Relaxed point defects in Ba4HfTi3O12 (I4mm)

Each is one defect in a periodic cell, named by the atoms that it adds and removes. Nearby atoms may have rearranged, and its site needn't be the most stable one. Unless it was free, the lattice is the bulk crystal's, which may come from another functional.

One O vacancy (Ba16Hf4O47Ti12), loosely relaxed in r2SCAN:
79
Lattice="-8.0614 8.0614 0 8.0614 8.0614 0 0 8.0614 -8.185" pbc="T T T"
Ba -1.994 10.064 -8.173
Ba 2.032 10.071 -8.162
Ba -6.028 14.101 -8.16
Ba -2.004 14.093 -8.155
Ba 2.042 14.098 -8.151
Ba 6.062 14.107 -8.162
Ba -2.007 18.137 -8.16
Ba 2.04 18.127 -8.161
O -4.042 12.088 -8.076
O -0.009 12.111 -8.063
O 4.012 12.096 -8.078
O -4.036 16.122 -8.087
O 4.012 16.121 -8.057
O -0.009 20.157 -8.072
Ti 0.087 12.087 -6.206
Ti -4.026 16.107 -6.207
Ti 4.036 16.112 -6.206
Ti 0.091 20.142 -6.203
O 2.033 8.065 -6.121
O -4.046 10.077 -6.071
O -0.034 10.124 -6.098
O 4.011 10.083 -6.079
O -6.099 12.092 -6.081
Ti -3.943 12.078 -6.11
O -2.075 12.092 -6.076
O 1.958 12.091 -6.076
Ti 4.118 12.08 -6.107
O 5.985 12.093 -6.081
O -4.051 14.107 -6.08
O -0.027 14.058 -6.068
O 4.013 14.107 -6.072
O 8.033 14.079 -6.098
O -2.082 16.122 -6.099
Hf 0 16.118 -6.101
O 2.057 16.122 -6.067
O 5.995 16.123 -6.103
O -0.024 18.196 -6.091
Hf -0.003 8.054 -5.981
Ba -2.012 6.021 -4.06
Ba -6.013 10.072 -4.074
Ba -2.017 10.087 -4.06
Ba 2.044 10.08 -4.064
Ba 6.051 10.075 -4.08
O -4.048 12.096 -4.08
O 4.015 12.096 -4.08
Ba -6.018 14.086 -4.066
Ba -2.003 14.087 -4.072
Ba 2.043 14.09 -4.073
O -0.01 4.033 -3.994
O -4.035 8.058 -3.959
O -0.025 8.103 -3.99
O 4.018 8.058 -3.995
O -0.01 12.103 -3.966
O -0.07 16.174 -4.035
Ti 0.009 3.939 -2.118
Ti -3.93 8.06 -2.088
Ti 4.13 8.059 -2.123
Ti 0.008 12.004 -2.096
Ti 0.104 16.042 -2.091
O -0.003 2.063 -1.981
O -1.97 4.045 -1.984
O 1.953 4.054 -1.985
O -4.046 6.099 -1.971
O -0.015 6.102 -1.998
O 4.001 6.105 -1.976
Ti 0.089 7.974 -1.958
O -6.105 8.069 -1.959
O -2.058 8.073 -1.988
O 1.953 8.073 -1.993
O 5.99 8.07 -1.999
O -4.051 10.031 -1.974
O 4.002 10.026 -1.979
O -0.015 10.134 -1.984
Hf -4.028 12.094 -2
O -1.975 12.113 -1.979
O 1.958 12.107 -1.977
Hf 4.034 12.089 -2
O -0.008 14.18 -1.939
O -0.019 8.081 -0.001

One O vacancy (Ba16Hf4O47Ti12, charge +1, atomic moments summing to 0.5 μB), loosely relaxed in r2SCAN:
79
Lattice="-8.0614 8.0614 0 8.0614 8.0614 0 0 8.0614 -8.185" pbc="T T T"
Ba -2.005 10.088 -8.164
Ba 2.036 10.082 -8.164
Ba -6.027 14.102 -8.164
Ba -2.005 14.097 -8.166
Ba 2.043 14.098 -8.155
Ba -2.005 18.146 -8.167
Ba 2.042 18.143 -8.158
Ba -2.004 22.157 -8.163
O -4.046 12.092 -8.078
O -0.009 12.097 -8.062
O 4.016 12.092 -8.078
O -4.038 16.122 -8.067
O 4.017 16.122 -8.065
O -0.009 20.15 -8.064
Ti 0.088 12.094 -6.219
Ti -4.02 16.124 -6.222
Ti 4.037 16.124 -6.223
Ti 0.089 20.149 -6.221
O 2.031 8.061 -6.117
O -4.042 10.074 -6.079
O -0.03 10.106 -6.109
O 4.013 10.077 -6.079
O -6.105 12.095 -6.079
Ti -3.941 12.097 -6.109
O -2.074 12.09 -6.079
O 1.956 12.087 -6.078
Ti 4.121 12.09 -6.108
O 5.987 12.093 -6.079
O -4.049 14.104 -6.078
O -0.026 14.055 -6.07
O 4.019 14.107 -6.078
O 8.032 14.078 -6.109
O -2.079 16.122 -6.085
Hf 0.004 16.122 -6.126
O 2.057 16.122 -6.079
O 6.007 16.122 -6.119
O -0.026 18.191 -6.073
Hf -0.001 8.061 -5.933
Ba -2.02 6.024 -4.058
Ba -6.008 10.088 -4.088
Ba -2.023 10.096 -4.059
Ba 2.054 10.089 -4.066
Ba 6.048 10.092 -4.082
O -4.045 12.093 -4.081
O 4.016 12.091 -4.081
Ba -6.008 14.091 -4.066
Ba -2.011 14.089 -4.08
Ba 2.051 14.092 -4.088
O -0.012 4.028 -3.961
O -4.042 8.06 -3.962
O -0.023 8.065 -3.975
O 4.025 8.061 -3.967
O -0.012 12.095 -3.96
O -0.035 16.128 -4.029
Ti 0.084 16.11 -2.155
Ti 0.007 4.023 -2.115
Ti -3.93 8.062 -2.11
Ti 4.136 8.062 -2.115
Ti 0.007 12.057 -2.113
O -1.972 4.03 -1.978
O 1.95 4.029 -1.979
O -4.058 6.099 -1.971
O -0.013 6.054 -1.985
O 4.003 6.103 -1.97
Ti 0.098 8.04 -1.954
O -2.068 8.062 -1.987
O 1.946 8.062 -1.986
O 6.01 8.065 -1.971
O -4.056 10.025 -1.971
O 4.002 10.021 -1.971
O -0.013 10.086 -1.986
Hf -4.028 12.092 -2.003
O -1.972 12.099 -1.978
O 1.95 12.1 -1.979
Hf 4.033 12.092 -2.003
O -0.02 1.986 -1.948
O -6.135 8.065 -1.942
O -0.02 14.162 -1.943
O -0.02 8.064 -0.005

K in place of one Ba atom (Ba15Hf4KO48Ti12, charge -1), loosely relaxed in r2SCAN:
80
Lattice="-8.0614 8.0614 0 8.0614 8.0614 0 0 8.0614 -8.185" pbc="T T T"
Ba -1.976 10.081 -8.175
Ba -6.028 14.115 -8.169
Ba -1.988 14.103 -8.174
Ba 2.033 14.086 -8.164
O -0.008 16.118 -8.172
K -6.026 18.139 -8.172
Ba -1.991 18.133 -8.175
Ba 2.025 18.14 -8.161
Ba -1.987 22.165 -8.176
O -4.044 12.088 -8.083
O -0.014 12.103 -8.076
O 4.043 12.101 -8.077
O -4.024 16.109 -8.07
O 4.02 16.12 -8.062
O -0.012 20.152 -8.06
Ti 0.124 12.071 -6.243
Ti -4.034 16.149 -6.242
Ti 4.048 16.115 -6.215
Ti 0.091 20.155 -6.215
O 2.067 8.044 -6.065
O -2.07 8.061 -6.081
Hf 0.024 8.079 -6.122
O -4.042 10.072 -6.081
O -0.035 10.134 -6.053
O 4.039 10.074 -6.069
O -6.103 12.09 -6.077
Ti -3.931 12.099 -6.112
O -2.072 12.089 -6.086
O 1.977 12.101 -6.07
Ti 4.115 12.073 -6.133
O 5.99 12.09 -6.076
O -0.022 14.047 -6.067
O -4.042 14.094 -6.087
O 4.023 14.108 -6.082
O 8.036 14.058 -6.065
O -2.078 16.116 -6.076
Hf 0 16.116 -6.097
O 2.058 16.12 -6.076
O -0.028 18.189 -6.06
Ba -2.001 6.045 -4.072
Ba -6.018 10.072 -4.081
Ba -1.992 10.073 -4.078
Ba 2.036 10.069 -4.09
O -4.038 12.088 -4.08
O 4.017 12.083 -4.079
Ba -6.015 14.108 -4.082
Ba -2.002 14.111 -4.074
Ba 2.043 14.11 -4.085
Ba -1.999 18.128 -4.073
O -0.013 4.03 -3.967
O -4.036 8.057 -3.972
O -0.007 8.061 -3.995
O 4.019 8.06 -3.963
O -0.005 12.09 -3.969
O -0.009 16.117 -3.991
Ti 0.026 4.007 -2.112
Ti -3.942 8.071 -2.119
Ti 4.127 8.054 -2.122
Ti 0.01 12.099 -2.126
O -0.023 2.007 -2.016
O -1.969 4.026 -1.98
O 1.95 4.045 -2.007
O -4.058 6.096 -1.968
O -0.012 6.055 -1.992
O 4.005 6.094 -1.968
O -2.067 8.058 -1.99
Ti 0.092 8.05 -2.027
O 1.959 8.058 -1.984
O 5.99 8.058 -1.986
O -4.035 10.016 -1.995
O 4.003 10.022 -1.969
O -0.015 10.071 -1.99
Hf -4.045 12.07 -1.989
O -1.975 12.088 -1.985
O 1.959 12.086 -1.982
Hf 4.04 12.092 -2.01
O -0.009 14.095 -1.992
O 1.967 16.106 -2.01
Ti 0.121 16.15 -2.003
O 8.045 8.046 -0.001

K in place of one Ba atom (Ba15Hf4KO48Ti12, charge +1), loosely relaxed in r2SCAN:
80
Lattice="-8.0614 8.0614 0 8.0614 8.0614 0 0 8.0614 -8.185" pbc="T T T"
Ba -1.978 10.068 -8.154
O 7.95 16.008 -8.169
O -4.03 12.061 -8.092
O 0.005 12.096 -8.095
O 4.046 12.09 -8.073
Ba -6.032 14.094 -8.13
Ba -1.979 14.086 -8.146
Ba 2.051 14.1 -8.148
Ba 6.021 14.064 -8.121
O -4.051 16.109 -8.149
O 4.034 16.099 -8.053
Ba 2.04 18.134 -8.149
Ba -1.981 18.162 -8.133
O -0.009 20.142 -8.062
K 2.08 10.164 -8.02
Ti 0.115 12.063 -6.263
Ti -4.043 16.22 -6.28
Ti 4.044 16.186 -6.219
Ti 0.079 20.148 -6.208
Hf 0.018 8.059 -6.149
O -0.029 10.117 -6.065
O -2.061 12.061 -6.106
O 1.981 12.104 -6.055
O 5.999 12.065 -6.078
Ti -3.937 12.157 -6.13
Ti 4.107 12.155 -6.122
O -4.032 14.031 -6.111
O -0.028 14.022 -6.082
O 4.032 14.04 -6.069
O -5.988 16.071 -6.09
O -2.091 16.084 -6.121
Hf -0.002 16.092 -6.103
O 2.06 16.08 -6.065
O -4.014 18.07 -6.074
O 4.029 18.069 -6.092
O -0.02 18.167 -6.059
O 1.97 20.147 -6.114
O -2.08 8.03 -6.015
O 8.038 14.033 -6.046
Ba -6.003 10.117 -4.159
Ba -1.998 10.097 -4.117
Ba 2.051 10.089 -4.132
O -4.032 12.06 -4.089
O 4.034 12.073 -4.075
Ba -2.048 14.046 -4.128
Ba -6.005 14.092 -4.117
Ba 2.054 14.078 -4.109
Ba 6.068 14.087 -4.1
Ba -2.004 18.145 -4.1
O 0.002 4.022 -3.961
O 4.019 8.04 -3.973
O 0.03 8.054 -3.971
O -0.001 12.073 -3.95
O -0.068 16.033 -3.993
O -4.104 8.045 -3.879
Ti 0.064 4.17 -2.108
Ti 4.013 8.038 -2.147
Ti -3.758 8.083 -2.057
Ti 0.018 12.036 -2.128
O -1.925 3.945 -1.975
O 1.968 4.02 -2.002
O 0.02 6.019 -2.001
O 4.012 6.084 -1.981
O -1.964 8.019 -2.012
O 5.99 8.032 -1.999
Ti 0.123 8.119 -2.04
O 2.009 8.05 -1.992
O -7.942 9.927 -1.986
O -3.967 9.99 -1.968
O 0.01 10.045 -1.991
O 4.016 10 -1.979
Hf -4.042 12.044 -1.988
O -1.942 12.101 -1.977
O 1.964 12.061 -1.976
Hf 4.045 12.076 -2.011
O 0.088 14.104 -1.995
Ti -0.215 15.932 -2.026
O -4.111 6.119 -1.947
O -6.74 9.033 -1.932
O 0.009 8.044 -0.012

K in place of one Ba atom (Ba15Hf4KO48Ti12, charge +2, atomic moments summing to 0.9 μB), loosely relaxed in r2SCAN:
80
Lattice="-8.0614 8.0614 0 8.0614 8.0614 0 0 8.0614 -8.185" pbc="T T T"
Ba -2.021 10.075 -8.129
O -4.035 12.062 -8.089
O 0.003 12.096 -8.107
O 4.059 12.092 -8.068
Ba 6.02 14.045 -8.111
Ba -6.03 14.067 -8.118
Ba -1.981 14.095 -8.138
Ba 2.054 14.101 -8.14
O -4.037 16.099 -8.135
O 4.03 16.089 -8.061
Ba -1.98 18.149 -8.137
Ba 2.045 18.128 -8.148
O -0.008 20.129 -8.064
K 2.129 10.175 -7.977
Ti 0.117 12.058 -6.26
Ti -4.036 16.206 -6.272
Ti 4.048 16.16 -6.228
Ti 0.077 20.136 -6.219
Hf 0.033 8.059 -6.149
O -0.027 10.116 -6.069
O -2.062 12.061 -6.113
O 1.982 12.101 -6.06
Ti 4.115 12.146 -6.125
O 6.005 12.066 -6.079
Ti -3.934 12.152 -6.136
O -4.031 14.034 -6.114
O -0.024 14.023 -6.072
O 4.037 14.047 -6.074
O 8.045 14.03 -6.051
O -5.979 16.067 -6.083
O -2.076 16.081 -6.092
Hf 0.009 16.094 -6.113
O 2.067 16.082 -6.067
O 5.999 16.084 -6.058
O -3.998 18.072 -6.066
O 4.044 18.064 -6.105
O -0.018 18.165 -6.059
O 1.971 20.136 -6.114
Ba -5.952 10.133 -4.213
Ba -2.007 10.086 -4.125
Ba 2.066 10.086 -4.132
Ba 6.027 10.095 -4.108
O -4.027 12.059 -4.09
O 4.038 12.076 -4.077
Ba -2.06 14.025 -4.138
Ba -5.998 14.082 -4.127
Ba 2.061 14.054 -4.121
Ba 6.065 14.088 -4.109
O 4.017 8.029 -3.967
O 0.035 8.059 -3.986
O -0.004 12.056 -3.961
O 0.004 3.993 -3.933
O -4.096 8.037 -3.884
O -0.01 16.08 -3.938
Ti 0.056 4.226 -2.082
Ti 3.986 8.028 -2.145
Ti -3.752 8.07 -2.058
Ti 0.012 11.997 -2.137
O -1.928 3.968 -1.96
O 1.959 4.033 -1.992
O 0.019 6.059 -2.009
O 4.005 6.076 -1.978
O -1.956 8.034 -2.013
O 5.986 7.999 -1.996
Ti 0.124 8.121 -2.047
O 2.01 8.054 -1.995
O -7.988 10.004 -1.953
O -4.013 9.973 -1.97
O 0.019 10.042 -1.998
O 4.025 9.997 -1.976
Hf -4.046 12.034 -1.991
O -1.948 12.075 -1.977
O 1.961 12.057 -1.978
Hf 4.047 12.075 -2.016
O 0.056 14.083 -2
Ti -0.27 15.867 -2.026
O -4.116 6.121 -1.944
O -6.878 9.225 -1.913
O 0.015 8.047 -0.004
O -0.041 16.04 -0.038

One interstitial K atom (Ba16Hf4KO48Ti12, charge +1), loosely relaxed in r2SCAN:
81
Lattice="-8.0614 8.0614 0 8.0614 8.0614 0 0 8.0614 -8.185" pbc="T T T"
Ba -6.017 14.125 -8.178
Ba -1.991 14.119 -8.179
O 0.064 16.134 -8.166
O 7.986 16.128 -8.165
O -4.034 12.12 -8.121
O -0.016 12.066 -8.116
Ba -6.026 18.101 -8.13
Ba -1.974 18.116 -8.132
O -4.029 19.988 -8.113
O 0.006 20.135 -8.096
O -4.032 16.092 -8.042
O 4.022 13.897 -6.597
Ti 4.03 16.344 -6.431
Ti 0.047 12.05 -6.257
Ti 4.154 12.11 -6.221
Ti -3.945 12.177 -6.153
Ti -4.014 16.185 -6.181
O 4.016 18.142 -6.218
Ti 0.129 20.122 -6.247
O 2.037 8.044 -6.087
Hf -0.008 8.053 -6.109
O -0.084 10.103 -6.098
O -2.075 12.077 -6.121
O 1.895 12.05 -6.082
O 6.043 12.064 -6.085
O -8.035 14.029 -6.084
O -0.067 14.032 -6.093
O -4.038 14.052 -6.076
O -2.05 16.105 -6.088
Hf 0.022 16.113 -6.106
O -4.035 18.057 -6.08
O 0.032 18.17 -6.088
O 1.991 20.138 -6.123
O 2.152 16.024 -6.022
O 5.894 16.029 -6.027
K 4.064 14.563 -4.462
Ba -6.045 10.077 -4.076
Ba -1.981 10.082 -4.08
Ba 2.04 10.082 -4.102
O -4.036 12.04 -4.089
O 4.016 12.115 -4.132
Ba -5.951 14.096 -4.079
Ba -2.067 14.095 -4.069
Ba -1.997 18.146 -4.092
O 4.024 8.041 -4.022
O 0.021 8.072 -3.996
Ba 1.482 13.945 -3.958
O -0.035 16.125 -4.003
Ba -1.458 5.901 -3.938
O -7.965 12.019 -3.937
O -0.102 12.021 -3.938
O -4.03 8.594 -3.733
Ti 4.118 8.085 -2.149
O 4.012 10.056 -2.051
Hf 4.039 12.139 -2.068
O -0.01 2.028 -1.965
Ti 0.071 3.876 -2.038
O -1.942 4.047 -2.005
O -4.043 6.136 -2.002
O 4.012 6.099 -1.974
Ti 0.131 8.015 -1.984
O 1.993 8.104 -2.019
O 5.982 8.098 -2.024
Ti -3.891 8.166 -1.989
O -0.009 10.094 -1.962
Ti -0.049 11.953 -2.049
Hf -4.021 12.067 -1.996
O 1.934 12.112 -2
O -0.086 14.156 -1.96
Ti 0.06 16.068 -1.978
O 1.903 16.114 -1.955
O 1.969 4.008 -1.949
O 0.075 6.108 -1.946
O -2.005 8.069 -1.943
O -1.971 12.081 -1.948
O -4.037 10.061 -1.752
Ba -1.992 2.059 -0.051
Ba 2.023 10.128 -0.052
Ba 2.014 6.02 -0.003
O 4.015 8.159 -0.028
Ba -1.977 14.099 -0.011

One interstitial Ru atom (Ba16Hf4O48RuTi12, charge +2, atomic moments summing to 1.9 μB), loosely relaxed in r2SCAN:
81
Lattice="-8.0614 8.0614 0 8.0614 8.0614 0 0 8.0614 -8.185" pbc="T T T"
Ba -1.992 10.083 -8.159
Ba 1.986 14.1 -8.17
O -0.024 16.117 -8.162
Ba -2.016 18.093 -8.155
Ba 2.029 18.112 -8.174
O -4.041 12.098 -8.06
O 3.968 12.064 -8.103
Ba -6.014 14.104 -8.142
O 3.993 16.15 -8.131
O 0.016 20.122 -8.121
O -0.014 12.1 -7.981
O -4.023 16.095 -8.021
Ba -2.028 14.001 -7.515
Ti 3.997 16.067 -6.3
Ti 0.104 20.11 -6.283
Ti 4.051 11.946 -6.172
O 3.953 14.168 -6.193
Ti -4.063 16.062 -6.173
O 5.975 16.169 -6.169
O -2.086 20.072 -6.211
O 0.027 22.109 -6.181
Hf 0.017 8.08 -6.133
O 2.049 8.092 -6.068
O -4.087 10.084 -6.079
O 3.986 10.097 -6.084
Ti -4.017 11.943 -6.056
Ti 0.136 12.044 -6.147
O 2.003 12.061 -6.066
Hf 0.018 16.14 -6.08
O 2.059 16.156 -6.083
O -0.01 18.196 -6.075
O 1.969 20.129 -6.099
O -0.002 10.123 -6.043
O -2.11 12.001 -5.965
O 0.039 14.051 -5.963
O -4.099 14.161 -5.979
O -2.073 16.158 -5.991
Ba 6.018 14.017 -4.687
Ba 2.003 6.041 -4.082
Ba -2.015 10.049 -4.083
Ba 2.044 10.053 -4.068
Ba 6.05 10.076 -4.087
O -4.105 12.063 -4.07
O 4.043 12.108 -4.089
Ba 2.05 14.087 -4.098
Ba 2.008 18.122 -4.08
O -0.037 4.048 -3.989
O -4.031 8.045 -3.974
O -0.04 8.043 -4.001
O 4.006 8.085 -3.954
O 0.009 12.071 -3.955
Ba -2.01 14.078 -4.008
O 0.004 16.15 -3.967
Ti 0.042 3.938 -2.156
Ti -4.046 8.103 -2.159
Ti 4.126 8.047 -2.114
Ti 0.003 12.024 -2.117
O -0.053 2.097 -1.995
O 1.924 4.072 -1.981
O -4.089 6.113 -1.951
O -0.067 6.105 -1.978
O 4.006 6.098 -1.982
Ru -2.054 6.209 -2.001
O -6.084 8.083 -2.005
Ti 0.11 8.116 -2.022
O 1.953 8.069 -1.998
O 6.009 8.057 -1.999
O -2.043 8.196 -1.976
O -4.097 10.033 -1.98
O 4.038 10.038 -1.975
O 0.017 10.096 -2
Hf 3.986 12.045 -2.009
Hf -4.039 12.085 -2.016
O -1.975 12.087 -1.989
O 1.959 12.107 -1.985
O -0.002 14.147 -1.995
Ti 0.069 16.027 -2.024
O -1.979 4.168 -1.939
Ba -2 14.09 -0.052
O 0 0.029 -0.02
Ba -6.053 10.04 -0.001

One interstitial Ru atom (Ba16Hf4O48RuTi12, charge +4, atomic moments summing to 3.8 μB), loosely relaxed in r2SCAN:
81
Lattice="-8.0614 8.0614 0 8.0614 8.0614 0 0 8.0614 -8.185" pbc="T T T"
Ba 2.002 10.039 -8.159
Ba 2.007 14.101 -8.155
Ba -2.002 18.107 -8.157
Ba -1.999 10.074 -8.131
O -4.028 12.107 -8.069
O 3.983 12.061 -8.108
Ba -6.032 14.103 -8.133
O 4.017 16.155 -8.118
Ba 2.049 18.148 -8.137
O 0.022 20.135 -8.112
O -0.024 12.095 -8.025
O -4.025 16.095 -8.045
Ba -2.084 13.983 -7.538
Ti 4.002 16.077 -6.292
Ti 0.091 20.119 -6.284
Ti 0.12 12.05 -6.178
Ti 4.041 11.956 -6.191
O 3.974 14.158 -6.186
Ti -4.065 16.076 -6.189
O -2.08 20.105 -6.197
Hf 0.013 8.071 -6.115
O 2.055 8.091 -6.064
O -4.07 10.09 -6.076
O -0.006 10.128 -6.05
O 4 10.103 -6.094
O 1.998 12.072 -6.09
Hf 0.013 16.134 -6.102
O 2.063 16.147 -6.096
O 5.979 16.152 -6.135
O -0.012 18.196 -6.079
O 1.975 20.136 -6.09
O 0.004 22.106 -6.138
Ti -4.03 11.949 -6.04
O -2.1 12.034 -5.978
O 0.011 14.048 -6.002
O -4.091 14.167 -5.989
O -2.073 16.148 -6.025
Ba 5.961 14.006 -4.639
Ba -2.01 10.051 -4.081
Ba 2.057 10.09 -4.108
O -4.093 12.059 -4.071
O 4.05 12.114 -4.082
Ba -6.053 14.096 -4.095
Ba 2.037 14.099 -4.119
Ba -2.013 18.136 -4.113
Ba 2.001 18.117 -4.114
O -0.006 8.048 -3.965
O 0.02 12.084 -3.957
Ba -2.025 14.086 -4.033
O 0.014 16.136 -3.967
O -0.033 4.036 -3.945
O -4.032 8.04 -3.941
O 4.029 8.091 -3.947
Ti 0.098 3.864 -2.129
Ti 4.092 8.049 -2.126
Ti -4.193 8.16 -2.127
Ti -0.001 12.135 -2.132
O -0.029 2.036 -1.99
O 1.954 4.032 -1.977
O -3.842 6.12 -1.954
O 0 6.091 -1.963
O 4.03 6.104 -1.985
Ru -1.875 6.196 -1.995
O -6.027 8.035 -1.995
O 6.07 8.05 -2
O -1.968 8.068 -1.98
O 2.046 8.103 -1.997
Ti 0.218 8.26 -2.02
O -4.028 10.018 -1.974
O 4.097 10.042 -1.977
O 0.05 10.097 -1.996
Hf 3.969 12.023 -2.008
Hf -4.019 12.101 -2.015
O -1.954 12.083 -1.993
O 1.981 12.147 -1.986
O -0.002 14.123 -2.001
Ti -0.062 16.046 -2.027
O -1.941 4.225 -1.944
O -8.053 8.07 -0.016
O 0.004 8.061 -0.013
Ba -2.007 14.089 -0.034

One interstitial Ru atom (Ba16Hf4O48RuTi12), loosely relaxed in r2SCAN:
81
Lattice="-8.0614 8.0614 0 8.0614 8.0614 0 0 8.0614 -8.185" pbc="T T T"
Ba -1.983 10.09 -8.168
Ba -6.016 14.117 -8.158
Ba 2.011 14.112 -8.172
Ba -1.992 18.119 -8.169
O -4.037 12.097 -8.063
O 3.986 12.057 -8.102
O -0.015 16.115 -8.148
O 3.994 16.149 -8.108
O 0.02 20.125 -8.1
O -0.007 12.1 -7.997
O -4.012 16.108 -8.011
Ba -2.026 14.058 -7.577
Ti 4.01 16.142 -6.267
Ti 0.118 20.126 -6.258
Ti 4.074 12.028 -6.156
Ti 0.137 12.062 -6.16
O 3.956 14.111 -6.186
Ti -4.05 16.143 -6.167
O 5.986 16.179 -6.181
O -2.085 20.079 -6.19
O 0.044 22.111 -6.175
Hf 0.024 8.081 -6.124
O 2.059 8.082 -6.073
O 0.003 10.126 -6.055
O 3.991 10.077 -6.079
Ti -3.993 12.031 -6.062
O 1.999 12.057 -6.073
Hf 0.024 16.141 -6.079
O 2.063 16.147 -6.076
O 3.986 18.126 -6.087
O -0.004 18.194 -6.064
O 1.975 20.123 -6.092
O -2.101 12.015 -5.984
O -4.098 14.101 -5.988
O 0.05 14.053 -5.969
O -2.073 16.171 -5.98
Ba 6.021 14.07 -4.621
Ba 2.026 6.056 -4.07
Ba -6.028 10.067 -4.058
Ba -1.995 10.067 -4.073
Ba 6.058 10.088 -4.068
O -4.082 12.056 -4.072
O 4.041 12.1 -4.1
Ba 2.054 14.103 -4.082
O -0.018 4.044 -4.004
O -0.017 8.042 -4.023
O -4.014 8.053 -4.003
O 4.006 8.08 -3.965
Ba 2.036 10.066 -4.038
O 0.013 12.076 -3.971
Ba -2 14.103 -4.004
O 0.007 16.136 -3.975
Ti 0.006 4.045 -2.157
Ti -3.935 8.043 -2.155
Ti 4.095 8.071 -2.112
Ti 0.024 12.08 -2.119
O -0.002 2.01 -2.002
O -1.95 3.986 -1.957
O 1.949 4.015 -1.987
O 0.084 6.039 -1.98
O -4.129 6.11 -1.965
Ru -2.001 6.125 -2.01
O 4.01 6.091 -1.98
O -6.074 8.067 -2.005
Ti 0.045 8.062 -2.019
O 1.972 8.076 -1.997
O 5.989 8.058 -1.993
O -2.001 8.204 -1.997
O -4.052 10.017 -1.981
O 4.024 10.041 -1.98
O 0.025 10.089 -1.998
Hf -4.037 12.073 -2.011
O -1.969 12.09 -1.989
O 1.975 12.099 -1.988
Hf 4.04 12.1 -2.006
O 0.001 14.106 -1.992
Ti 0.105 16.136 -2.022
O -8.049 8.08 -0.013
Ba -6.036 10.06 -0.012
Ba 2.025 10.064 -0.017
Ba -1.991 14.11 -0.048

One interstitial Ru atom (Ba16Hf4O48RuTi12, charge +1, atomic moments summing to 1 μB), loosely relaxed in r2SCAN:
81
Lattice="-8.0614 8.0614 0 8.0614 8.0614 0 0 8.0614 -8.185" pbc="T T T"
Ba -1.993 10.075 -8.171
Ba -6.033 14.105 -8.153
Ba 1.993 14.102 -8.175
O -0.038 16.11 -8.156
Ba -2.012 18.106 -8.16
O -4.04 12.111 -8.062
O 3.975 12.072 -8.097
O 3.993 16.147 -8.112
O 0.009 20.131 -8.105
O -0.016 12.1 -7.99
O -4.02 16.097 -8.027
Ba -2.026 14.012 -7.62
Ti 4.001 16.065 -6.275
Ti 0.1 20.119 -6.263
Ti 4.057 11.956 -6.158
Ti 0.126 12.053 -6.154
O 3.971 14.166 -6.171
Ti -4.058 16.058 -6.175
O 5.974 16.157 -6.153
O -2.087 20.106 -6.186
O 0.006 22.112 -6.161
Hf 0.011 8.076 -6.126
O 2.049 8.089 -6.073
O -4.075 10.097 -6.084
O 3.994 10.103 -6.084
Ti -4.007 11.959 -6.064
O 1.996 12.071 -6.068
Hf 0.01 16.137 -6.081
O 2.055 16.153 -6.082
O -0.019 18.197 -6.073
O 1.968 20.138 -6.096
O -0.011 10.126 -6.047
O -2.103 12.041 -5.989
O 0.013 14.053 -5.98
O -4.087 14.161 -6.002
O -2.08 16.149 -6.005
Ba 6.011 14.027 -4.579
Ba 2.008 6.041 -4.072
Ba -6.042 10.053 -4.064
Ba -2.013 10.057 -4.08
Ba 6.047 10.072 -4.071
O -4.093 12.071 -4.077
O 4.038 12.108 -4.097
Ba 2.038 14.092 -4.086
O -0.032 4.047 -4.002
O -0.039 8.034 -4.012
O -4.027 8.052 -3.985
O 4.001 8.082 -3.961
Ba 2.034 10.049 -4.05
O 0.005 12.077 -3.965
Ba -2.008 14.083 -4.008
O -0.006 16.15 -3.975
Ti 0.025 3.956 -2.158
Ti -3.981 8.068 -2.143
Ti 4.102 8.058 -2.112
Ti 0.01 12.003 -2.116
O -0.028 2.084 -1.999
O 1.937 4.045 -1.986
O -1.966 4.054 -1.952
O -4.154 6.112 -1.975
O 0.035 6.068 -1.974
O 4.001 6.098 -1.98
Ru -2.042 6.181 -2.007
Ti 0.055 8.037 -2.022
O -6.092 8.085 -2.001
O 1.946 8.075 -1.998
O 5.99 8.067 -1.996
O -2.026 8.245 -2.001
O -4.085 10.029 -1.977
O 4.015 10.042 -1.976
O 0.02 10.109 -1.997
Hf -4.043 12.077 -2.013
O -1.976 12.094 -1.988
O 1.958 12.104 -1.982
Hf 4.012 12.082 -2.008
O -0.007 14.158 -1.993
Ti 0.083 16.042 -2.022
O -0.007 0.029 -0.013
Ba -6.049 10.041 -0.008
Ba 2.02 10.045 -0.006
Ba -2 14.094 -0.05
